Relaxed point defects in MgO2 (Pa-3)

Each is one defect in a periodic cell, named by the atoms that it adds and removes. Nearby atoms may have rearranged, and its site needn't be the most stable one. Unless it was free, the lattice is the bulk crystal's, which may come from another functional.

Mg in place of one O atom (Mg33O63, charge +2), loosely relaxed in r2SCAN:
96
Lattice="9.6684 0 0 0 9.6684 0 0 0 9.6684" pbc="T T T"
Mg 7.217 2.452 0.007
Mg 2.442 7.24 0.009
Mg 7.26 7.26 0.001
Mg 4.88 9.665 0.012
O 4.424 1.968 0.395
O 7.708 4.403 0.448
O 2.89 4.47 0.395
O 4.416 6.846 0.441
O 9.259 6.866 0.464
O 7.693 9.247 0.469
O 9.403 2.011 0.595
O 2.854 9.337 0.586
Mg 1.44 1.449 1.449
O 5.227 4.356 1.941
O 6.761 1.977 1.968
O 0.397 4.421 1.966
O 1.969 6.761 1.977
O 6.857 6.848 1.983
O 5.279 9.184 1.995
O 0.595 9.404 2.01
Mg 7.239 0.009 2.441
Mg 4.705 2.401 2.405
Mg 2.407 4.707 2.4
Mg 7.163 4.878 2.415
Mg 4.885 7.171 2.429
Mg 0.008 7.213 2.452
O 2.558 2.556 2.555
Mg 9.303 2.734 2.664
Mg 2.666 9.31 2.732
O 4.375 5.209 2.826
O 4.471 0.398 2.891
O 9.337 0.587 2.854
O 7.437 2.909 2.91
O 9.184 5.235 2.87
O 2.908 7.443 2.908
O 7.716 7.706 2.859
O 1.966 0.398 4.423
O 6.846 0.441 4.416
O 5.209 2.826 4.375
O 1.942 5.229 4.355
O 6.805 5.289 4.413
O 0.449 7.708 4.402
O 5.262 7.667 4.404
O 0.397 2.889 4.468
Mg 2.402 2.407 4.706
Mg 4.823 4.824 4.823
Mg 9.665 0.012 4.88
Mg 7.17 2.429 4.885
Mg 9.65 4.871 4.886
Mg 2.417 7.166 4.876
Mg 7.254 7.258 4.852
Mg 4.887 9.65 4.87
O 4.355 1.943 5.228
O 2.827 4.376 5.208
O 2.87 9.186 5.236
O 9.184 1.996 5.279
O 7.667 4.405 5.26
O 4.412 6.807 5.289
O 9.25 6.849 5.272
O 7.701 9.238 5.279
O 1.977 1.969 6.761
O 0.441 4.417 6.845
O 5.289 4.413 6.805
O 6.842 6.841 6.84
O 1.983 6.857 6.847
O 5.272 9.251 6.848
O 6.848 1.984 6.856
O 0.464 9.26 6.865
Mg 2.452 0.008 7.216
Mg 0.01 2.443 7.241
Mg 4.877 2.417 7.166
Mg 2.429 4.886 7.171
Mg 7.26 0.002 7.26
Mg 7.257 4.853 7.253
Mg 0.002 7.261 7.26
Mg 4.852 7.255 7.258
O 2.907 2.909 7.442
O 4.403 0.45 7.708
O 9.247 0.47 7.693
O 7.705 2.861 7.716
O 4.405 5.262 7.666
O 9.237 5.28 7.7
O 2.859 7.717 7.705
O 7.705 7.706 7.705
O 5.239 2.87 9.184
O 1.995 5.28 9.184
O 0.469 7.693 9.246
O 5.28 7.7 9.237
O 6.865 0.464 9.26
Mg 2.731 2.664 9.31
O 0.586 2.854 9.337
O 6.848 5.272 9.25
O 2.008 0.597 9.409
Mg 4.87 4.887 9.648
Mg 9.585 9.585 9.585
Mg 0.012 4.881 9.664

Mg in place of one O atom (Mg33O63, charge -2, atomic moments summing to 1.8 μB), loosely relaxed in r2SCAN:
96
Lattice="9.6684 0 0 0 9.6684 0 0 0 9.6684" pbc="T T T"
Mg 7.15 2.42 0.001
Mg 0.079 4.669 0.014
Mg 7.266 7.254 0.027
Mg 0.009 0.073 0.052
Mg 4.71 0.053 0.101
O 2.778 8.999 0.329
O 2.946 4.349 0.39
O 7.693 4.389 0.437
O 4.432 6.767 0.429
O 9.246 6.756 0.449
O 7.663 9.211 0.454
O 9.145 1.892 0.672
O 3.49 1.55 1.026
Mg 1.793 2.67 1.222
O 0.613 4.127 1.834
O 6.638 1.985 2.018
O 5.228 4.393 1.996
O 1.977 6.798 2.003
O 6.804 6.857 2
O 5.274 9.214 2.02
O 0.494 9.321 2.044
Mg 2.61 0.022 2.29
Mg 7.237 0.031 2.42
Mg 7.207 4.882 2.433
Mg 4.835 7.249 2.41
Mg 9.659 7.225 2.433
Mg 4.578 2.397 2.471
Mg 9.295 2.547 2.544
Mg 2.385 4.839 2.529
O 4.397 5.309 2.845
O 2.86 7.683 2.831
O 9.235 0.452 2.922
O 7.43 2.89 2.905
O 7.661 7.734 2.858
O 4.482 0.316 3.02
O 2.706 2.926 2.951
O 9.033 5.411 3.017
O 2.011 0.409 4.355
O 6.841 0.429 4.446
O 5.273 2.844 4.422
O 0.359 2.852 4.421
O 1.948 5.348 4.432
O 0.419 7.709 4.432
O 5.288 7.668 4.424
O 6.767 5.283 4.453
Mg 2.412 2.45 4.764
Mg 4.793 4.841 4.807
Mg 9.637 4.871 4.816
Mg 7.272 7.246 4.841
Mg 2.412 7.285 4.82
Mg 0.02 0.021 4.855
Mg 7.229 2.421 4.873
Mg 4.869 9.63 4.911
O 4.422 1.941 5.255
O 9.201 1.987 5.325
O 7.647 4.408 5.289
O 2.815 4.478 5.275
O 4.394 6.834 5.287
O 9.236 6.864 5.327
O 2.856 9.226 5.258
O 7.698 9.225 5.309
O 2.03 1.939 6.686
O 5.314 4.485 6.743
O 6.932 1.962 6.826
O 0.429 4.424 6.775
O 1.973 6.821 6.796
O 6.836 6.827 6.844
O 0.428 9.232 6.826
O 5.282 9.241 6.882
Mg 5.023 2.476 7.13
Mg 2.4 4.859 7.212
Mg 2.417 9.616 7.225
Mg 0.113 2.421 7.333
O 2.992 2.909 7.269
Mg 7.278 4.831 7.278
Mg 4.847 7.238 7.287
Mg 0.006 7.252 7.298
Mg 7.279 9.664 7.311
O 9.254 0.435 7.707
O 4.385 0.458 7.707
O 7.769 2.845 7.698
O 9.265 5.246 7.712
O 4.415 5.261 7.653
O 2.862 7.646 7.669
O 7.696 7.689 7.714
Mg 3.294 2.441 9.073
O 0.971 2.87 9.077
O 5.241 2.866 9.05
O 1.972 0.263 9.156
O 2.073 5.227 9.211
O 6.869 5.299 9.241
O 6.766 0.41 9.287
O 0.414 7.669 9.266
O 5.266 7.695 9.262
Mg 4.93 4.758 9.625
Mg 2.401 7.14 9.655

Mg in place of one O atom (Mg33O63, charge -4), relaxed in r2SCAN:
96
Lattice="9.6684 0 0 0 9.6684 0 0 0 9.6684" pbc="T T T"
Mg 4.696 0.45 0.058
O 2.992 4.448 0.331
O 2.783 9.109 0.309
O 9.162 1.924 0.357
O 7.689 4.378 0.447
Mg 0.06 4.699 0.387
O 4.432 6.786 0.388
O 9.236 6.786 0.425
O 7.659 9.217 0.413
O 3.511 1.707 1.112
O 1.074 3.552 1.712
O 6.816 6.855 1.947
O 0.358 9.174 1.918
O 5.239 9.28 1.927
O 6.773 1.96 1.968
O 5.353 4.466 1.955
O 1.972 6.79 1.958
Mg 4.885 7.313 2.344
Mg 2.571 9.503 2.323
Mg 2.3 2.336 2.357
Mg 9.598 7.185 2.436
Mg 7.174 9.648 2.413
Mg 9.452 2.354 2.524
Mg 4.863 2.476 2.496
Mg 2.485 4.884 2.479
Mg 7.303 4.907 2.461
O 4.539 5.436 2.746
O 9.104 0.336 2.76
O 9.151 5.346 2.806
O 2.874 7.609 2.833
O 7.622 7.733 2.841
O 7.578 2.844 2.872
O 4.475 0.33 2.999
O 3.359 3.373 3.377
O 1.723 1.065 3.566
O 6.804 0.389 4.43
O 0.323 2.993 4.436
O 6.736 5.251 4.432
O 0.449 7.695 4.381
O 5.268 7.659 4.41
O 5.434 2.748 4.542
O 1.956 5.362 4.475
Mg 0.36 0.067 4.682
Mg 4.669 4.673 4.674
Mg 9.602 4.951 4.69
Mg 7.241 7.251 4.813
Mg 7.308 2.354 4.885
Mg 2.483 2.473 4.889
Mg 2.466 7.316 4.901
Mg 4.707 9.595 4.954
O 9.269 1.95 5.234
O 4.437 6.732 5.249
O 7.667 4.413 5.259
O 9.228 6.893 5.28
O 7.738 9.218 5.256
O 4.474 1.951 5.36
O 2.745 4.541 5.44
O 2.837 9.147 5.355
O 5.252 4.421 6.743
O 6.853 1.949 6.815
O 1.956 1.969 6.789
O 0.387 4.428 6.794
O 6.823 6.819 6.814
O 0.431 9.238 6.778
O 1.951 6.812 6.851
O 5.293 9.222 6.896
Mg 9.645 2.42 7.174
Mg 7.254 4.819 7.232
Mg 2.444 9.592 7.18
Mg 7.262 9.651 7.233
Mg 4.9 2.455 7.31
Mg 2.349 4.884 7.314
Mg 4.816 7.234 7.251
Mg 9.658 7.234 7.253
O 9.223 0.419 7.65
O 7.725 2.846 7.625
O 2.834 2.87 7.605
O 4.39 0.446 7.687
O 4.415 5.254 7.67
O 9.216 5.262 7.72
O 2.845 7.616 7.732
O 7.688 7.681 7.682
O 0.316 2.776 9.105
O 1.926 0.359 9.159
O 6.79 0.427 9.233
O 5.321 2.77 9.175
O 6.885 5.273 9.223
O 0.421 7.653 9.217
O 5.268 7.702 9.209
O 1.943 5.237 9.276
Mg 2.323 2.545 9.494
Mg 7.178 2.436 9.595
Mg 4.946 4.685 9.602
Mg 2.427 7.178 9.648
Mg 7.232 7.254 9.649
Mg 9.638 9.633 9.63

Mg in place of one O atom (Mg33O63, charge -1, atomic moments summing to 0.9 μB), loosely relaxed in r2SCAN:
96
Lattice="9.6684 0 0 0 9.6684 0 0 0 9.6684" pbc="T T T"
Mg 7.26 7.273 0.032
Mg 0.045 9.648 0.014
Mg 0.02 4.779 0.055
Mg 4.728 9.644 0.129
O 2.921 4.251 0.308
O 2.751 9.009 0.324
O 7.685 4.385 0.449
O 4.419 6.762 0.439
O 9.373 1.951 0.526
O 9.235 6.788 0.463
O 7.698 9.252 0.459
O 3.55 1.532 1.049
Mg 1.895 2.693 1.202
O 0.645 4.128 1.806
O 6.703 1.984 1.976
O 5.223 4.383 1.99
O 1.98 6.78 2
O 6.814 6.862 2.001
O 5.288 9.197 2.042
O 0.509 9.344 2.017
Mg 2.628 0.011 2.309
Mg 7.237 0.024 2.436
Mg 7.201 4.885 2.437
Mg 4.839 7.241 2.429
Mg 9.665 7.221 2.448
Mg 4.609 2.389 2.495
Mg 9.365 2.597 2.573
Mg 2.382 4.827 2.557
O 4.39 5.297 2.836
O 2.858 7.669 2.828
O 9.251 0.517 2.857
O 7.48 2.887 2.878
O 7.675 7.731 2.864
O 4.502 0.313 3.033
O 2.708 2.901 2.957
O 9.045 5.386 3.013
O 2.007 0.414 4.355
O 6.835 0.437 4.446
O 5.271 2.849 4.431
O 0.375 2.867 4.447
O 6.773 5.286 4.447
O 0.417 7.712 4.426
O 5.286 7.673 4.433
O 1.945 5.34 4.452
Mg 0.015 0.023 4.828
Mg 2.407 2.443 4.785
Mg 4.793 4.858 4.801
Mg 9.635 4.876 4.841
Mg 2.411 7.288 4.823
Mg 7.266 7.252 4.846
Mg 7.228 2.426 4.855
Mg 4.868 9.631 4.924
O 4.406 1.951 5.258
O 9.19 1.982 5.299
O 7.646 4.41 5.289
O 2.823 4.465 5.279
O 4.387 6.84 5.291
O 9.232 6.865 5.316
O 2.851 9.233 5.261
O 7.702 9.236 5.302
O 1.98 1.942 6.734
O 5.305 4.512 6.735
O 6.926 1.965 6.812
O 0.424 4.399 6.824
O 1.968 6.824 6.796
O 0.419 9.234 6.819
O 6.83 6.841 6.851
O 5.265 9.268 6.909
Mg 5.029 2.521 7.082
Mg 2.406 4.866 7.2
Mg 2.405 9.613 7.222
Mg 7.273 0 7.303
Mg 0.042 2.402 7.269
Mg 7.268 4.847 7.277
Mg 4.839 7.245 7.282
Mg 9.665 7.252 7.278
O 2.923 2.902 7.362
O 9.247 0.427 7.708
O 4.367 0.48 7.739
O 7.756 2.848 7.687
O 4.407 5.275 7.654
O 9.252 5.254 7.722
O 2.849 7.645 7.681
O 7.692 7.7 7.721
O 5.288 2.911 9.002
Mg 3.481 2.314 9.065
O 1.984 0.315 9.157
O 0.549 2.767 9.245
O 2.021 5.157 9.19
O 6.777 0.428 9.292
O 6.876 5.304 9.251
O 0.426 7.64 9.25
O 5.259 7.679 9.267
Mg 7.089 2.45 9.629
Mg 4.921 4.77 9.62
Mg 2.402 7.117 9.652

Mg in place of one O atom (Mg33O63, charge -3, atomic moments summing to 0.9 μB), loosely relaxed in r2SCAN:
96
Lattice="9.6684 0 0 0 9.6684 0 0 0 9.6684" pbc="T T T"
Mg 2.247 2.598 0.001
Mg 4.646 0.536 0.084
O 9.107 1.968 0.31
O 3.005 4.495 0.331
Mg 0.061 4.733 0.25
O 2.817 9.087 0.256
O 7.682 4.367 0.44
O 4.451 6.775 0.389
O 9.245 6.792 0.409
O 7.691 9.23 0.405
O 3.268 1.61 1.316
O 1.117 3.503 1.621
O 0.45 9.302 1.917
O 5.275 9.28 1.912
O 6.71 1.97 1.964
O 5.298 4.435 1.96
O 1.986 6.772 1.958
O 6.841 6.891 1.95
Mg 9.211 2.727 2.308
Mg 4.892 7.304 2.34
Mg 2.673 9.504 2.273
Mg 7.238 0.018 2.384
Mg 2.508 4.805 2.431
Mg 7.229 4.941 2.448
Mg 9.632 7.138 2.415
Mg 4.729 2.436 2.498
Mg 1.981 2.185 2.639
O 9.227 0.558 2.715
O 9.125 5.251 2.763
O 4.515 5.412 2.774
O 2.887 7.603 2.819
O 7.684 7.748 2.834
O 7.416 2.9 2.898
O 4.544 0.303 3.019
O 3.238 3.282 3.399
O 1.939 0.763 3.975
O 0.391 2.905 4.267
O 6.864 0.402 4.407
O 6.752 5.266 4.441
O 0.454 7.705 4.352
O 5.304 7.657 4.403
O 5.394 2.759 4.545
O 1.97 5.334 4.46
Mg 0.169 0.066 4.68
Mg 4.702 4.706 4.708
Mg 9.632 4.906 4.662
Mg 7.27 7.249 4.81
Mg 2.463 7.27 4.842
Mg 7.274 2.381 4.88
Mg 4.853 9.618 4.938
Mg 2.579 2.494 5.027
O 9.269 1.996 5.169
O 7.69 4.411 5.241
O 9.253 6.87 5.244
O 7.786 9.233 5.243
O 4.451 6.762 5.251
O 4.501 1.938 5.407
O 2.778 4.556 5.445
O 2.977 9.105 5.38
O 0.443 9.24 6.74
O 6.833 1.947 6.813
O 1.955 1.971 6.84
O 0.402 4.417 6.765
O 5.259 4.395 6.771
O 1.964 6.82 6.807
O 6.843 6.824 6.8
O 5.304 9.215 6.893
Mg 9.638 2.42 7.147
Mg 7.266 4.831 7.213
Mg 0.009 7.238 7.23
Mg 2.435 9.623 7.218
Mg 2.363 4.882 7.314
Mg 4.84 7.231 7.265
Mg 7.268 9.648 7.252
Mg 4.877 2.44 7.354
O 9.241 0.425 7.611
O 7.702 2.85 7.622
O 4.397 0.435 7.68
O 2.808 2.859 7.698
O 4.426 5.248 7.68
O 9.238 5.257 7.694
O 2.855 7.634 7.683
O 7.712 7.678 7.669
O 1.936 0.345 9.146
O 0.274 2.798 9.058
O 6.795 0.42 9.232
O 6.874 5.261 9.213
O 0.433 7.664 9.207
O 5.288 7.686 9.208
O 5.229 2.688 9.256
O 1.958 5.256 9.254
Mg 7.127 2.426 9.578
Mg 4.938 4.684 9.61
Mg 2.448 7.177 9.63
Mg 7.24 7.267 9.639
Mg 9.658 9.665 9.619

O in place of one Mg atom (Mg31O65, charge +2, atomic moments summing to 3.5 μB), loosely relaxed in r2SCAN:
96
Lattice="9.6684 0 0 0 9.6684 0 0 0 9.6684" pbc="T T T"
Mg 2.441 2.438 0.037
Mg 2.448 7.207 0.005
O 9.047 9.598 0.061
O 4.409 1.961 0.444
O 2.845 4.404 0.45
O 7.686 4.41 0.428
O 4.417 6.816 0.434
O 9.217 6.832 0.429
O 7.77 9.301 0.365
O 9.211 2.206 0.471
O 2.805 9.234 0.454
O 6.828 6.838 1.946
O 1.981 1.975 1.99
O 6.848 1.958 1.963
O 0.442 4.425 1.972
O 5.269 4.398 1.975
O 1.97 6.837 1.978
O 5.277 9.22 1.962
O 0.441 9.216 2.251
Mg 4.849 2.427 2.424
Mg 2.429 4.84 2.432
Mg 7.24 4.824 2.419
Mg 4.831 7.236 2.422
Mg 2.468 0.036 2.464
Mg 7.196 0.011 2.518
Mg 0.04 2.466 2.466
Mg 9.659 7.196 2.455
O 4.444 0.435 2.841
O 9.228 0.447 2.842
O 7.701 2.828 2.838
O 4.408 5.261 2.846
O 2.835 7.703 2.842
O 7.687 7.706 2.816
O 2.85 2.841 2.853
O 9.225 5.247 2.851
O 1.972 0.436 4.427
O 6.805 0.436 4.441
O 0.449 2.848 4.423
O 5.267 2.841 4.405
O 1.976 5.264 4.404
O 6.813 5.255 4.392
O 0.425 7.681 4.423
O 5.261 7.683 4.395
Mg 7.243 2.427 4.84
Mg 4.828 4.826 4.832
Mg 9.666 4.829 4.834
Mg 2.419 7.236 4.835
Mg 7.23 7.226 4.82
Mg 0.005 9.657 4.849
Mg 4.82 9.659 4.839
Mg 2.431 2.425 4.851
O 9.236 1.97 5.247
O 7.695 9.209 5.238
O 4.401 1.972 5.266
O 2.845 4.404 5.269
O 7.686 4.397 5.255
O 4.398 6.814 5.258
O 9.211 6.808 5.253
O 2.842 9.225 5.263
O 1.973 1.96 6.838
O 6.821 1.965 6.821
O 0.432 4.406 6.817
O 5.252 4.391 6.816
O 1.963 6.82 6.83
O 6.816 6.815 6.827
O 5.239 9.207 6.812
O 0.43 9.208 6.859
Mg 4.823 2.414 7.242
Mg 0.006 2.453 7.215
Mg 2.42 4.828 7.248
Mg 7.232 4.807 7.224
Mg 4.815 7.228 7.242
Mg 9.629 7.186 7.214
Mg 7.19 9.631 7.187
Mg 2.452 9.653 7.231
O 9.198 0.436 7.428
O 4.416 0.421 7.694
O 2.831 2.827 7.707
O 7.695 2.827 7.677
O 9.215 5.229 7.694
O 4.394 5.256 7.688
O 2.829 7.68 7.7
O 7.682 7.683 7.693
O 2.132 0.419 9.236
O 6.826 0.44 9.201
O 0.434 2.803 9.237
O 5.244 2.833 9.233
O 1.973 5.24 9.24
O 6.798 5.215 9.208
O 0.435 7.462 9.206
O 5.267 7.691 9.234
Mg 7.208 2.46 9.645
Mg 7.205 7.138 9.614
Mg -0.001 4.822 9.663
Mg 4.818 4.819 9.666
Mg 4.833 9.661 9.663

O in place of one Mg atom (Mg31O65, charge -2), loosely relaxed in r2SCAN:
96
Lattice="9.6684 0 0 0 9.6684 0 0 0 9.6684" pbc="T T T"
Mg 2.393 2.374 0.005
Mg 4.837 4.844 0.001
Mg 2.415 7.269 0.018
O 8.496 8.898 -0.001
O 7.663 4.395 0.411
O 4.417 6.816 0.431
O 4.408 2.02 0.452
O 9.192 2.179 0.469
O 2.895 4.349 0.451
O 9.307 6.612 0.46
O 2.895 9.206 0.468
O 7.302 9.379 0.524
O 2.013 1.999 2.009
O 6.818 2.013 2.006
O 0.46 4.393 2.02
O 5.29 4.413 1.993
O 2.018 6.818 2.007
O 6.827 6.827 1.963
O 5.276 9.27 2.016
O 0.495 9.211 2.237
Mg 0.004 7.289 2.344
Mg 2.401 0.005 2.403
Mg 0.009 2.378 2.389
Mg 4.839 2.426 2.421
Mg 2.429 4.835 2.41
Mg 7.285 4.838 2.395
Mg 4.852 7.273 2.398
Mg 7.275 0.054 2.507
O 7.677 7.698 2.837
O 4.391 0.449 2.877
O 9.218 0.456 2.928
O 2.874 2.867 2.872
O 7.686 2.868 2.876
O 4.42 5.28 2.851
O 9.253 5.274 2.856
O 2.888 7.682 2.866
O 6.793 0.447 4.434
O 2.014 0.452 4.427
O 0.449 2.878 4.36
O 5.28 2.855 4.408
O 2.004 5.275 4.402
O 6.82 5.263 4.38
O 0.408 7.65 4.387
O 5.274 7.681 4.39
Mg 2.412 2.426 4.839
Mg 0.013 4.838 4.823
Mg 4.84 4.839 4.834
Mg 7.268 7.241 4.822
Mg 2.401 7.27 4.828
Mg 0.011 9.667 4.848
Mg 4.823 0.001 4.853
Mg 7.278 2.418 4.852
O 4.405 1.999 5.272
O 9.272 2.023 5.262
O 2.862 4.409 5.272
O 7.684 4.406 5.252
O 4.4 6.822 5.253
O 9.234 6.795 5.293
O 2.862 9.236 5.287
O 7.66 9.213 5.251
O 2.007 1.991 6.814
O 6.803 1.995 6.804
O 0.444 4.383 6.793
O 5.263 4.389 6.813
O 1.998 6.806 6.799
O 6.784 6.77 6.757
O 0.449 9.188 6.757
O 5.289 9.231 6.806
Mg 7.25 4.828 7.243
Mg 4.845 7.258 7.246
Mg 0.025 2.396 7.276
Mg 4.829 2.397 7.271
Mg 2.413 4.839 7.268
Mg 9.66 7.264 7.295
Mg 2.357 9.645 7.292
Mg 7.295 9.656 7.284
O 9.201 0.502 7.387
O 4.37 0.407 7.639
O 2.861 2.861 7.683
O 7.68 2.859 7.656
O 9.224 5.222 7.658
O 4.407 5.268 7.672
O 7.639 7.639 7.654
O 2.863 7.661 7.675
O 6.613 0.598 9.143
O 2.154 0.451 9.221
O 0.465 2.872 9.213
O 5.253 2.885 9.241
O 6.81 5.283 9.223
O 0.523 7.359 9.2
O 5.289 7.67 9.229
O 2.047 5.244 9.264
Mg 7.374 7.225 9.649
Mg 4.768 0.007 9.653
Mg 7.272 2.43 9.653
Mg 0.041 4.765 9.66

O in place of one Mg atom (Mg31O65, charge -4, atomic moments summing to 1.8 μB), loosely relaxed in r2SCAN:
96
Lattice="9.6684 0 0 0 9.6684 0 0 0 9.6684" pbc="T T T"
Mg 7.269 2.386 0.005
Mg 0.009 4.802 0.023
Mg 4.835 9.658 0.036
Mg 2.404 2.382 0.058
O 0.171 9.528 0.227
O 7.638 4.401 0.413
O 9.222 6.731 0.431
O 4.418 6.792 0.41
O 4.425 1.998 0.461
O 9.184 2.256 0.521
O 2.9 4.346 0.454
O 2.913 9.21 0.476
O 7.4 9.187 0.498
O 0.463 9.1 1.359
O 2.095 6.743 1.921
O 1.976 1.954 2.042
O 6.775 2.04 1.986
O 0.458 4.409 2.011
O 5.272 4.375 1.983
O 6.845 6.795 1.954
O 5.292 9.28 2.035
Mg 2.437 4.818 2.423
Mg 7.255 4.852 2.408
Mg 0.03 7.247 2.405
Mg 4.927 7.262 2.387
Mg 7.339 0.071 2.455
Mg 4.811 2.372 2.452
Mg 9.629 2.415 2.481
Mg 2.149 9.478 2.624
O 3.032 7.579 2.725
O 4.425 5.259 2.844
O 7.7 7.677 2.82
O 4.33 0.401 2.884
O 2.854 2.849 2.873
O 7.59 2.941 2.854
O 9.247 5.279 2.86
O 9.056 0.694 3.02
O 0.879 8.226 3.774
O 6.717 0.421 4.448
O 5.27 2.853 4.418
O 6.786 5.243 4.397
O 1.99 5.276 4.4
O 5.294 7.659 4.403
O 2.096 0.603 4.522
O 0.441 2.953 4.455
Mg 2.278 7.324 4.732
Mg 9.654 9.661 4.714
Mg 7.307 2.34 4.803
Mg 4.837 4.853 4.833
Mg 4.804 9.653 4.842
Mg 2.41 2.5 4.883
Mg 9.612 4.913 4.899
Mg 7.358 7.213 4.87
O 7.601 4.316 5.245
O 4.363 6.829 5.242
O 4.398 2.014 5.3
O 9.28 2.082 5.35
O 2.868 4.445 5.289
O 7.623 9.222 5.264
O 2.878 9.276 5.311
O 9.102 6.666 5.404
O 0.43 9.218 6.723
O 6.795 1.979 6.82
O 5.254 4.4 6.823
O 1.991 6.827 6.772
O 5.282 9.233 6.814
O 2.013 2.013 6.869
O 0.442 4.355 6.861
O 6.727 6.81 6.857
Mg 7.272 4.85 7.21
Mg 9.601 7.211 7.15
Mg 4.797 7.268 7.228
Mg 0.007 2.386 7.313
Mg 4.83 2.395 7.273
Mg 2.388 4.857 7.275
Mg 2.359 9.654 7.255
Mg 7.274 9.658 7.258
O 9.191 0.46 7.483
O 4.393 0.408 7.677
O 2.872 2.886 7.731
O 7.652 2.851 7.688
O 9.206 5.142 7.749
O 4.385 5.264 7.685
O 2.841 7.675 7.676
O 7.625 7.671 7.688
O 0.494 7.271 9.085
O 2.291 0.474 9.189
O 6.75 0.453 9.212
O 0.477 2.883 9.248
O 5.277 2.852 9.245
O 6.796 5.286 9.21
O 5.254 7.665 9.2
O 2.035 5.235 9.278
Mg 7.275 7.265 9.646
Mg 4.845 4.823 9.667
Mg 2.415 7.264 9.663

O in place of one Mg atom (Mg31O65, charge +1, atomic moments summing to 2.6 μB), loosely relaxed in r2SCAN:
96
Lattice="9.6684 0 0 0 9.6684 0 0 0 9.6684" pbc="T T T"
Mg 2.425 2.389 0.021
Mg 2.434 7.253 0.015
Mg 4.804 9.657 -0.001
O 9.011 9.576 0.071
O 4.413 1.97 0.444
O 2.845 4.381 0.444
O 7.683 4.408 0.427
O 4.417 6.814 0.434
O 9.217 6.814 0.428
O 2.873 9.225 0.45
O 7.732 9.296 0.372
O 9.205 2.197 0.471
O 1.99 1.979 1.995
O 6.842 1.963 1.969
O 0.438 4.415 1.98
O 5.273 4.396 1.978
O 1.982 6.824 1.986
O 6.825 6.832 1.952
O 5.295 9.224 1.973
O 0.438 9.225 2.186
Mg 2.45 0.017 2.414
Mg 4.844 2.42 2.422
Mg 2.426 4.833 2.426
Mg 7.248 4.825 2.418
Mg 4.832 7.242 2.42
Mg 9.666 7.224 2.429
Mg 7.221 0.017 2.524
Mg 0.035 2.436 2.454
O 4.438 0.428 2.842
O 7.696 2.833 2.843
O 4.41 5.261 2.846
O 9.229 5.259 2.849
O 7.683 7.7 2.822
O 9.228 0.444 2.868
O 2.857 2.845 2.858
O 2.846 7.69 2.851
O 1.986 0.431 4.411
O 6.797 0.437 4.443
O 5.27 2.841 4.404
O 0.445 2.853 4.411
O 1.983 5.264 4.404
O 6.812 5.258 4.393
O 0.421 7.672 4.411
O 5.265 7.68 4.398
Mg 2.426 2.416 4.846
Mg 7.248 2.424 4.842
Mg 0.002 4.832 4.832
Mg 4.826 4.825 4.833
Mg 2.415 7.245 4.836
Mg 7.238 7.229 4.823
Mg 0.011 9.658 4.834
Mg 4.81 9.658 4.843
O 7.689 9.21 5.241
O 4.402 1.976 5.266
O 9.239 1.979 5.253
O 2.846 4.4 5.272
O 7.685 4.398 5.255
O 4.4 6.813 5.262
O 9.216 6.806 5.262
O 2.84 9.23 5.28
O 1.978 1.969 6.831
O 6.814 1.971 6.82
O 0.431 4.399 6.815
O 5.256 4.39 6.816
O 1.973 6.815 6.821
O 6.814 6.814 6.826
O 0.423 9.21 6.816
O 5.25 9.214 6.814
Mg 0.008 2.436 7.227
Mg 4.818 2.41 7.247
Mg 7.237 4.81 7.227
Mg 4.818 7.237 7.247
Mg 9.645 7.209 7.228
Mg 7.211 9.64 7.194
Mg 2.417 4.831 7.256
Mg 2.415 9.657 7.28
O 9.2 0.445 7.442
O 4.408 0.421 7.689
O 2.835 2.839 7.7
O 7.691 2.832 7.677
O 9.216 5.235 7.686
O 4.398 5.258 7.686
O 2.836 7.676 7.695
O 7.681 7.681 7.692
O 6.799 0.446 9.202
O 0.427 2.825 9.236
O 5.253 2.839 9.233
O 6.794 5.219 9.21
O 1.987 5.252 9.248
O 0.446 7.472 9.198
O 5.282 7.683 9.238
O 2.082 0.416 9.256
Mg 7.217 2.457 9.649
Mg 7.225 7.137 9.621
Mg 0.009 4.833 9.665
Mg 4.81 4.818 9.667
